Relaxed structures: NbVReMoB4

Biaxial strain was applied to NbVReMoB4 in the (100) plane. Positive strain is tensile. Indices refer to the conventional cell of the ordered crystal (Amm2). The atoms and the rest of the lattice relaxed, so that the only stress is the imposed one.

NbVReMoB4 (Amm2), relaxed in r2SCAN (VASP):
{"group": "Amm2", "cell": {"a": 12.26, "b": 3.152, "c": 8.403}, "sites": [["B", "2a", 0, 0, 0.2978], ["B", "2b", 0.5, 0, 0.2967], ["B", "4c", 0.1211, 0, 0.4172], ["B", "4c", 0.2482, 0, 0.2921], ["B", "4c", 0.3789, 0, 0.4154], ["Mo", "4c", 0.377, 0, 0.7078], ["Nb", "4c", 0.249, 0, 0.9988], ["Re", "4c", 0.1183, 0, 0.7067], ["V", "2a", 0, 0, 0.9954], ["V", "2b", 0.5, 0, 0.998]]}

NbVReMoB4 (Amm2), relaxed in PBEsol (VASP):
{"group": "Amm2", "cell": {"a": 12.211, "b": 3.137, "c": 8.364}, "sites": [["B", "2a", 0, 0, 0.2976], ["B", "2b", 0.5, 0, 0.296], ["B", "4c", 0.1212, 0, 0.4179], ["B", "4c", 0.2484, 0, 0.2919], ["B", "4c", 0.3788, 0, 0.4155], ["Mo", "4c", 0.3773, 0, 0.7077], ["Nb", "4c", 0.2492, 0, 0.999], ["Re", "4c", 0.1184, 0, 0.7067], ["V", "2a", 0, 0, 0.9955], ["V", "2b", 0.5, 0, 0.9979]]}

NbVReMoB4 (Amm2), -0.5% biaxial strain in the (100) plane, relaxed in r2SCAN (VASP):
{"group": "Amm2", "cell": {"a": 12.301, "b": 3.136, "c": 8.361}, "sites": [["B", "2a", 0, 0, 0.2978], ["B", "2b", 0.5, 0, 0.2967], ["B", "4c", 0.1211, 0, 0.4172], ["B", "4c", 0.2482, 0, 0.2917], ["B", "4c", 0.379, 0, 0.4157], ["Mo", "4c", 0.3772, 0, 0.7078], ["Nb", "4c", 0.2491, 0, 0.9989], ["Re", "4c", 0.1181, 0, 0.7065], ["V", "2a", 0, 0, 0.9956], ["V", "2b", 0.5, 0, 0.9985]]}

NbVReMoB4 (Amm2), -0.5% biaxial strain in the (100) plane, relaxed in PBEsol (VASP):
{"group": "Amm2", "cell": {"a": 12.254, "b": 3.121, "c": 8.322}, "sites": [["B", "2a", 0, 0, 0.2976], ["B", "2b", 0.5, 0, 0.2961], ["B", "4c", 0.1212, 0, 0.4179], ["B", "4c", 0.2485, 0, 0.2915], ["B", "4c", 0.379, 0, 0.4157], ["Mo", "4c", 0.3776, 0, 0.7076], ["Nb", "4c", 0.2493, 0, 0.9991], ["Re", "4c", 0.1182, 0, 0.7064], ["V", "2a", 0, 0, 0.9957], ["V", "2b", 0.5, 0, 0.9984]]}

NbVReMoB4 (Amm2), +0.5% biaxial strain in the (100) plane, relaxed in r2SCAN (VASP):
{"group": "Amm2", "cell": {"a": 12.22, "b": 3.168, "c": 8.445}, "sites": [["B", "2a", 0, 0, 0.2978], ["B", "2b", 0.5, 0, 0.2966], ["B", "4c", 0.1211, 0, 0.4172], ["B", "4c", 0.2482, 0, 0.2925], ["B", "4c", 0.3787, 0, 0.4151], ["Mo", "4c", 0.3767, 0, 0.7079], ["Nb", "4c", 0.2488, 0, 0.9988], ["Re", "4c", 0.1186, 0, 0.707], ["V", "2a", 0, 0, 0.9952], ["V", "2b", 0.5, 0, 0.9976]]}

NbVReMoB4 (Amm2), +0.5% biaxial strain in the (100) plane, relaxed in PBEsol (VASP):
{"group": "Amm2", "cell": {"a": 12.17, "b": 3.153, "c": 8.406}, "sites": [["B", "2a", 0, 0, 0.2975], ["B", "2b", 0.5, 0, 0.2959], ["B", "4c", 0.1212, 0, 0.418], ["B", "4c", 0.2484, 0, 0.2923], ["B", "4c", 0.3787, 0, 0.4152], ["Mo", "4c", 0.3771, 0, 0.7077], ["Nb", "4c", 0.249, 0, 0.999], ["Re", "4c", 0.1186, 0, 0.7069], ["V", "2a", 0, 0, 0.9952], ["V", "2b", 0.5, 0, 0.9975]]}

NbVReMoB4 (Amm2), +1% biaxial strain in the (100) plane, relaxed in r2SCAN (VASP):
{"group": "Amm2", "cell": {"a": 12.18, "b": 3.183, "c": 8.487}, "sites": [["B", "2a", 0, 0, 0.2978], ["B", "2b", 0.5, 0, 0.2966], ["B", "4c", 0.1211, 0, 0.4173], ["B", "4c", 0.2482, 0, 0.2929], ["B", "4c", 0.3786, 0, 0.4148], ["Mo", "4c", 0.3765, 0, 0.7079], ["Nb", "4c", 0.2487, 0, 0.9987], ["Re", "4c", 0.1188, 0, 0.7073], ["V", "2a", 0, 0, 0.9949], ["V", "2b", 0.5, 0, 0.9971]]}

NbVReMoB4 (Amm2), +1% biaxial strain in the (100) plane, relaxed in PBEsol (VASP):
{"group": "Amm2", "cell": {"a": 12.13, "b": 3.168, "c": 8.448}, "sites": [["B", "2a", 0, 0, 0.2975], ["B", "2b", 0.5, 0, 0.2959], ["B", "4c", 0.1211, 0, 0.418], ["B", "4c", 0.2484, 0, 0.2926], ["B", "4c", 0.3786, 0, 0.415], ["Mo", "4c", 0.3768, 0, 0.7078], ["Nb", "4c", 0.2489, 0, 0.9989], ["Re", "4c", 0.1189, 0, 0.7071], ["V", "2a", 0, 0, 0.9949], ["V", "2b", 0.5, 0, 0.997]]}

NbVReMoB4 (Amm2), +1% biaxial strain in the (100) plane, other dimensions held, relaxed in r2SCAN (VASP):
{"group": "Amm2", "cell": {"a": 12.26, "b": 3.183, "c": 8.487}, "sites": [["B", "2a", 0, 0, 0.2979], ["B", "2b", 0.5, 0, 0.2969], ["B", "4c", 0.1211, 0, 0.417], ["B", "4c", 0.2481, 0, 0.2926], ["B", "4c", 0.3786, 0, 0.4149], ["Mo", "4c", 0.3766, 0, 0.7081], ["Nb", "4c", 0.2487, 0, 0.9987], ["Re", "4c", 0.1185, 0, 0.7072], ["V", "2a", 0, 0, 0.995], ["V", "2b", 0.5, 0, 0.9973]]}

NbVReMoB4 (Amm2), +1% biaxial strain in the (100) plane, other dimensions held, relaxed in PBEsol (VASP):
{"group": "Amm2", "cell": {"a": 12.211, "b": 3.168, "c": 8.448}, "sites": [["B", "2a", 0, 0, 0.2976], ["B", "2b", 0.5, 0, 0.2962], ["B", "4c", 0.1212, 0, 0.4178], ["B", "4c", 0.2483, 0, 0.2923], ["B", "4c", 0.3786, 0, 0.4151], ["Mo", "4c", 0.3769, 0, 0.708], ["Nb", "4c", 0.2489, 0, 0.9989], ["Re", "4c", 0.1186, 0, 0.7071], ["V", "2a", 0, 0, 0.9949], ["V", "2b", 0.5, 0, 0.9972]]}
